Relaxed structures: La8As5S3

One point defect at a time was put into La8As5S3: As vacancy (site 2 of 3); La interstitial. The perfect cell has 32 atoms. Its lattice was held, and the atoms relaxed.

A neutral As vacancy (site 2 of 3) in La8As5S3 (R-3m), 32-atom cell, relaxed in r2SCAN:
{"group": "R-3m", "cell": {"a": 8.617, "c": 42.095}, "sites": [["As", "3a", 0, 0, 0], ["As", "6c", 0, 0, 0.2489], ["As", "9d", 0, 0.5, 0.5], ["As", "9e", 0, 0.5, 0], ["La", "6c", 0, 0, 0.1252], ["La", "6c", 0, 0, 0.3752], ["La", "18h", 0.0007, 0.5003, 0.6248], ["La", "18h", 0.0019, 0.5009, 0.8754], ["S", "18h", 0.0012, 0.5006, 0.2497]]}

A neutral As vacancy (site 2 of 3) in La8As5S3 (R-3m), 32-atom cell, relaxed in PBEsol:
{"group": "R-3m", "cell": {"a": 8.5, "c": 41.464}, "sites": [["As", "3b", 0, 0, 0.5], ["As", "6c", 0, 0, 0.2514], ["As", "9d", 0, 0.5, 0.5], ["As", "9e", 0, 0.5, 0], ["La", "6c", 0, 0, 0.1244], ["La", "6c", 0, 0, 0.3753], ["La", "18h", 0.0001, 0.5001, 0.6245], ["La", "18h", 0.0015, 0.5008, 0.1246], ["S", "18h", 0.0012, 0.5006, 0.7497]]}

A neutral La interstitial in La8As5S3 (R-3m), 32-atom cell, relaxed in r2SCAN (doubtful: the result may have an error that comes from the set-up or the analysis):
{"group": "R3m", "cell": {"a": 8.617, "c": 42.095}, "sites": [["As", "3a", 0, 0, 0.0059], ["As", "3a", 0, 0, 0.2592], ["As", "3a", 0, 0, 0.5103], ["As", "3a", 0, 0, 0.763], ["As", "9b", 0.0015, 0.5007, 0.2593], ["As", "9b", 0.1764, 0.3529, 0.0942], ["La", "3a", 0, 0, 0.0722], ["La", "3a", 0, 0, 0.1444], ["La", "3a", 0, 0, 0.3833], ["La", "3a", 0, 0, 0.6345], ["La", "3a", 0, 0, 0.8852], ["La", "9b", 0.0003, 0.5001, 0.8849], ["La", "9b", 0.049, 0.5245, 0.3802], ["La", "9b", 0.167, 0.334, 0.9664], ["La", "9b", 0.1672, 0.3344, 0.4696], ["S", "9b", 0.0064, 0.5032, 0.5111], ["S", "9b", 0.0125, 0.5062, 0.0069]]}

A neutral La interstitial in La8As5S3 (R-3m), 32-atom cell, relaxed in PBEsol (doubtful: the result may have an error that comes from the set-up or the analysis):
{"group": "R3m", "cell": {"a": 8.5, "c": 41.464}, "sites": [["As", "3a", 0, 0, 0.2374], ["As", "3a", 0, 0, 0.4898], ["As", "3a", 0, 0, 0.7409], ["As", "3a", 0, 0, 0.994], ["As", "9b", 0.0219, 0.5109, 0.2392], ["As", "9b", 0.1672, 0.3344, 0.074], ["La", "3a", 0, 0, 0.115], ["La", "3a", 0, 0, 0.3655], ["La", "3a", 0, 0, 0.6176], ["La", "3a", 0, 0, 0.8557], ["La", "3a", 0, 0, 0.9272], ["La", "9b", 0.0017, 0.5009, 0.3666], ["La", "9b", 0.0028, 0.5014, 0.8635], ["La", "9b", 0.1669, 0.3338, 0.4487], ["La", "9b", 0.1891, 0.3782, 0.9531], ["S", "9b", 0.1697, 0.3393, 0.8221], ["S", "9b", 0.1716, 0.3433, 0.3265]]}
